Relaxed surfaces of Gd2Ni2O5 (Ima2)

Miller indices refer to the conventional cell with roughly a = 14.9 Å, b = 5.6 Å, c = 5.4 Å. A slab's termination, or an adsorbate's site, needn't be the most stable one. Unless it was free, the lattice is the bulk crystal's, which may come from another functional.

A (100) slab (8 Gd, 8 Ni and 20 O atoms), relaxed in r2SCAN+U with the first 16 atoms held:
36
Lattice="5.2962 0 0 0 5.6003 0 0 0 28.7849" pbc="T T F"
Ni 0.016 0 11.467
Ni 2.665 2.8 11.467
O 1.299 1.447 11.82
O 3.947 1.353 11.82
Gd 5.238 2.893 13.116
Gd 2.59 5.507 13.116
O 2.865 3.288 13.54
O 0.217 5.113 13.54
Ni 5.08 0.292 15.245
O 3.068 0.601 15.245
O 0.42 2.199 15.245
Ni 2.432 2.508 15.245
O 2.865 3.288 16.95
O 0.217 5.113 16.95
Gd 5.238 2.893 17.374
Gd 2.59 5.507 17.374
Ni 2.377 3.28 7.846
O 0.516 3.424 7.834
O 3.164 4.976 7.834
Ni 5.025 5.121 7.846
O 0.291 0.511 9.34
O 2.939 2.289 9.34
Gd 2.578 0.113 9.842
Gd 5.227 2.687 9.842
O 1.289 4.142 11.144
O 3.937 4.258 11.144
O 1.496 1.151 18.855
O 4.144 1.648 18.854
Ni 2.556 2.841 19.108
Ni 5.204 5.558 19.108
O 0.864 3.825 19.324
O 3.512 4.574 19.325
Gd 2.323 0.241 20.762
Gd 4.971 2.556 20.761
O 0.121 0.439 21.202
O 2.769 2.36 21.202

A (010) slab (16 Gd, 16 Ni and 40 O atoms), relaxed in r2SCAN+U with the first 32 atoms held:
72
Lattice="5.2962 0 0 0 15.1098 0 0 0 26.4858" pbc="T T F"
O 0.42 11.332 11.242
O 2.865 2.073 11.355
O 2.865 5.482 11.355
Ni 2.432 11.332 11.551
Gd 5.238 1.649 11.75
Gd 5.238 5.906 11.75
Ni 2.665 0 11.843
Ni 2.665 7.555 11.843
Gd 5.238 9.203 11.936
Gd 5.238 13.461 11.936
Ni 2.432 3.777 12.135
O 2.865 9.627 12.33
O 2.865 13.037 12.33
O 0.42 3.777 12.444
O 1.299 0.352 13.196
O 1.299 7.203 13.196
O 3.947 0.352 13.29
O 3.947 7.203 13.29
O 3.068 3.777 14.042
O 0.217 9.627 14.156
O 0.217 13.037 14.156
Ni 5.08 3.777 14.351
Gd 2.59 9.203 14.55
Gd 2.59 13.461 14.55
Ni 0.016 0 14.643
Ni 0.016 7.555 14.643
Gd 2.59 1.649 14.736
Gd 2.59 5.906 14.736
Ni 5.08 11.332 14.935
O 0.217 2.073 15.13
O 0.217 5.482 15.13
O 3.068 11.332 15.244
O 3.303 0.068 8.025
O 3.303 7.487 8.025
O 3.048 3.777 8.512
O 0.309 9.554 8.701
O 0.309 13.111 8.701
Ni 4.926 3.777 8.774
Ni 5.092 7.652 8.965
Ni 5.092 15.013 8.965
Gd 2.509 9.195 9.098
Gd 2.509 13.47 9.098
Gd 2.496 1.735 9.174
Gd 2.496 5.82 9.174
Ni 5.138 11.332 9.285
O 0.153 2.076 9.396
O 0.153 5.479 9.396
O 3.149 11.332 9.669
O 1.327 7.714 10.378
O 1.327 14.951 10.378
O 4.067 7.88 10.574
O 4.067 14.785 10.574
O 1.419 7.88 15.912
O 1.419 14.785 15.912
O 3.975 7.714 16.108
O 3.975 14.951 16.108
O 0.501 11.332 16.817
O 2.801 2.076 17.09
O 2.801 5.479 17.09
Ni 2.489 11.332 17.201
Gd 5.144 1.735 17.312
Gd 5.144 5.82 17.312
Gd 5.157 9.195 17.388
Gd 5.157 13.47 17.388
Ni 2.444 7.652 17.521
Ni 2.444 15.012 17.521
Ni 2.278 3.777 17.712
O 2.957 9.554 17.785
O 2.957 13.111 17.785
O 0.4 3.777 17.973
O 0.655 0.068 18.461
O 0.655 7.487 18.461

A (101) slab (24 Gd, 24 Ni and 60 O atoms), relaxed in r2SCAN+U with the first 40 atoms held:
108
Lattice="5.6003 0 0 0 16.0111 0 0 0 29.8996" pbc="T T F"
Ni 0 7.124 12.213
Ni 2.8 15.13 12.213
Gd 5.507 0.699 12.688
Gd 2.707 8.705 12.688
O 3.288 1.008 13.088
O 0.487 9.014 13.088
Ni 2.508 2.76 13.244
Ni 5.309 10.766 13.244
O 1.447 6.367 13.308
O 4.248 14.373 13.308
O 4.153 7.032 13.541
O 1.353 15.038 13.541
O 0.601 2.55 13.844
O 3.401 10.556 13.844
Gd 5.507 4.717 14.096
Gd 2.707 12.723 14.096
O 3.288 4.226 14.216
O 0.487 12.232 14.216
Ni 2.8 6.248 14.712
Ni 0 14.254 14.712
Gd 0.093 7.829 15.187
Gd 2.893 15.834 15.187
O 5.113 0.132 15.587
O 2.313 8.138 15.587
Ni 0.292 1.884 15.743
Ni 3.092 9.89 15.743
O 1.353 5.491 15.807
O 4.153 13.497 15.807
O 4.248 6.156 16.04
O 1.447 14.162 16.04
O 2.199 1.674 16.343
O 4.999 9.68 16.343
Gd 2.893 3.841 16.596
Gd 0.093 11.847 16.596
O 5.113 3.35 16.715
O 2.313 11.356 16.715
Ni 0 5.372 17.212
Ni 2.8 13.378 17.212
Gd 2.707 6.953 17.686
Gd 5.507 14.958 17.686
Gd 5.371 2.119 8.095
Gd 2.571 10.125 8.095
O 4.15 0.272 8.314
O 1.35 8.278 8.314
O 3.334 2.958 8.366
O 0.533 10.964 8.366
O 1.442 0.682 8.514
Ni 2.447 4.539 8.464
O 4.242 8.688 8.514
Ni 5.247 12.545 8.464
O 0.579 4.393 8.799
O 3.379 12.398 8.799
Gd 5.507 6.679 9.08
Gd 2.706 14.685 9.08
O 3.367 5.878 9.351
O 0.567 13.883 9.351
Ni 2.804 7.851 9.612
Ni 0.004 15.857 9.612
Gd 2.837 1.617 10.117
Gd 0.037 9.622 10.117
O 5.172 1.919 10.415
O 2.372 9.924 10.415
Ni 0.28 3.724 10.705
Ni 3.08 11.73 10.705
O 1.336 7.239 10.788
O 4.137 15.244 10.788
O 4.205 7.863 11.039
O 1.405 15.869 11.039
O 2.149 3.432 11.384
O 4.949 11.438 11.384
Gd 2.915 5.572 11.623
Gd 0.115 13.577 11.623
O 5.115 5.066 11.818
O 2.315 13.071 11.818
O 0.423 7.293 17.917
O 3.223 15.299 17.917
Ni 2.474 1.032 18.221
Ni 5.274 9.037 18.221
O 1.381 4.606 18.528
O 4.062 5.171 18.454
O 4.181 12.612 18.528
O 1.261 13.177 18.454
O 0.566 0.872 18.694
O 3.366 8.878 18.694
Gd 5.451 3.013 18.979
Gd 2.651 11.018 18.979
O 3.212 2.531 19.235
O 0.412 10.537 19.235
Ni 2.893 4.622 19.953
Gd 0.156 6.258 20.001
Ni 0.093 12.628 19.953
Gd 2.956 14.263 20.001
O 2.358 6.584 20.122
O 5.158 14.59 20.122
Ni 0.415 0.185 20.602
Ni 3.215 8.191 20.602
O 4.791 4.386 20.853
O 1.99 12.392 20.853
O 2.307 0.077 21.049
O 5.107 8.083 21.049
O 5.389 1.826 21.44
Gd 3.187 2.013 21.384
O 2.589 9.831 21.44
Gd 0.387 10.019 21.384
O 2.129 3.881 21.736
O 4.929 11.887 21.736
Ni 0.387 3.542 21.983
Ni 3.187 11.547 21.983

A (411) slab (32 Gd, 32 Ni and 80 O atoms), relaxed in r2SCAN+U with the first 56 atoms held:
144
Lattice="7.708 0 0 -0.8597 21.5689 0 0 0 26.1626" pbc="T T F"
O 1.695 2.535 11.44
O 5.119 13.32 11.44
Gd 5.431 5.35 11.481
Ni 3.36 8.393 11.476
Gd 1.147 16.134 11.481
Ni 6.785 19.178 11.476
Gd 1.713 5.258 11.57
Gd 5.137 16.043 11.57
Ni 3.628 2.737 11.735
Ni 7.482 2.737 11.735
Ni 3.198 13.522 11.735
Ni 7.052 13.522 11.735
Gd 5.646 0.294 11.823
Ni -0.07 8.107 11.757
Gd 1.362 11.079 11.823
Ni 3.355 18.892 11.757
Gd 1.927 0.203 11.913
O 5.549 3.029 11.943
Gd 5.352 10.987 11.913
O 1.265 13.813 11.943
O 7.652 1.116 12.833
O 6.775 9.459 12.819
O 3.368 11.9 12.833
O 2.491 20.244 12.819
O 0.88 6.842 12.999
O 4.304 17.627 12.999
O 3.136 4.325 13.081
O 6.56 15.109 13.081
O 3.798 1.609 13.336
O 3.629 8.981 13.288
O -0.486 12.394 13.336
O -0.654 19.766 13.288
O -0.01 3.847 13.55
O 5.607 6.253 13.577
O 3.415 14.631 13.55
O 1.323 17.037 13.577
O 1.48 10.574 14.135
O 4.904 21.358 14.135
Gd 1.792 2.604 14.176
Ni 7.429 5.647 14.172
Gd 5.216 13.388 14.176
Ni 3.146 16.432 14.172
Gd 5.781 2.512 14.266
Gd 1.498 13.297 14.266
Ni 3.413 10.776 14.431
Ni 7.267 10.776 14.431
Ni 2.983 21.56 14.431
Ni 6.837 21.56 14.431
Ni 3.999 5.361 14.453
Gd 5.431 8.333 14.519
Ni -0.285 16.146 14.453
Gd 1.147 19.117 14.519
O 1.91 0.283 14.638
Gd 1.713 8.241 14.609
O 5.334 11.067 14.638
Gd 5.137 19.026 14.609
O 7.372 3.631 8.052
O 3.362 7.645 8.143
O 7.058 8.933 8.198
O 2.916 14.223 8.199
O 6.619 19.586 8.32
O 2.896 19.905 8.292
O 1.729 0.801 8.538
O 1.513 10.799 8.537
O 5.239 11.546 8.552
O 1.013 16.581 8.647
Gd 1.411 8.347 8.833
Ni 7.016 10.747 8.8
Ni 3.4 0.059 8.903
Gd 1.027 18.801 8.893
O 5.353 5.436 8.958
Ni 7.324 5.467 9.017
Ni 3.375 5.778 9.042
Gd 5.327 7.921 9.018
Ni 3.46 10.794 9.047
Gd 1.271 13.12 9.042
Ni 2.891 16.055 8.997
Ni 6.887 16.246 9.047
Gd 4.702 18.771 8.953
O 4.935 16.488 9.065
Ni -0.709 21.344 9.124
Gd 1.387 2.859 9.168
Gd 5.674 3.091 9.23
Gd 4.797 13.566 9.192
O 1.442 5.986 9.294
O 3.435 3.825 9.845
O 7.051 14.445 9.758
O 6.969 1.329 10.037
O 2.877 12.246 10.233
O 2.597 17.868 10.34
O 4.431 9.588 10.363
O 6.76 6.978 10.535
O 0.328 20.29 10.497
O 3.854 0.834 10.574
O 7.415 4.308 10.606
O -0.409 11.63 10.569
O 3.174 15.281 10.773
O 6.975 17.329 10.782
O 4.963 19.777 10.949
O 3.585 6.535 10.952
O 1.538 8.985 11.011
O 6.719 17.658 15.42
O 3.252 6.758 15.51
O -0.212 9.149 15.532
O 5.047 4.11 15.584
O 7.294 1.67 15.663
O 0.589 14.858 15.721
O 3.628 17.494 15.687
O 2.781 20.224 15.793
O 0.04 6.416 15.897
O 2.957 12.472 15.852
O -0.065 12.082 16.038
O 5.394 14.704 15.958
O -0.514 20.37 16.097
O 3.432 9.612 16.163
O 2.015 3.095 16.343
O 4.292 1.253 16.727
Ni 6.843 13.664 16.721
Gd 2.101 0.25 16.83
Gd 1.472 10.711 16.805
Gd 6.296 0.025 17.022
Ni 3.899 3.153 16.976
O 5.527 7.847 16.961
Gd 5.742 10.706 16.982
Ni 3.903 13.746 17.047
O 1.324 18.398 16.967
Ni 3.173 18.859 17.022
Ni 3.581 7.916 17.11
Ni -0.638 18.637 17.148
Gd 1.755 5.507 17.224
Gd 5.827 5.546 17.159
Ni -0.146 8.165 17.217
Gd 5.091 16.545 17.177
Ni 0.253 2.682 17.29
Gd 1.283 16.243 17.331
O 5.067 19.224 17.252
O 1.737 7.743 17.623
O 5.422 12.691 17.69
O -0.122 4.446 17.92
O 3.82 4.888 17.9
O 3.273 15.4 17.887
O -0.187 10.011 18.039
O 0.343 0.88 18.064
O 7.029 16.795 18.134
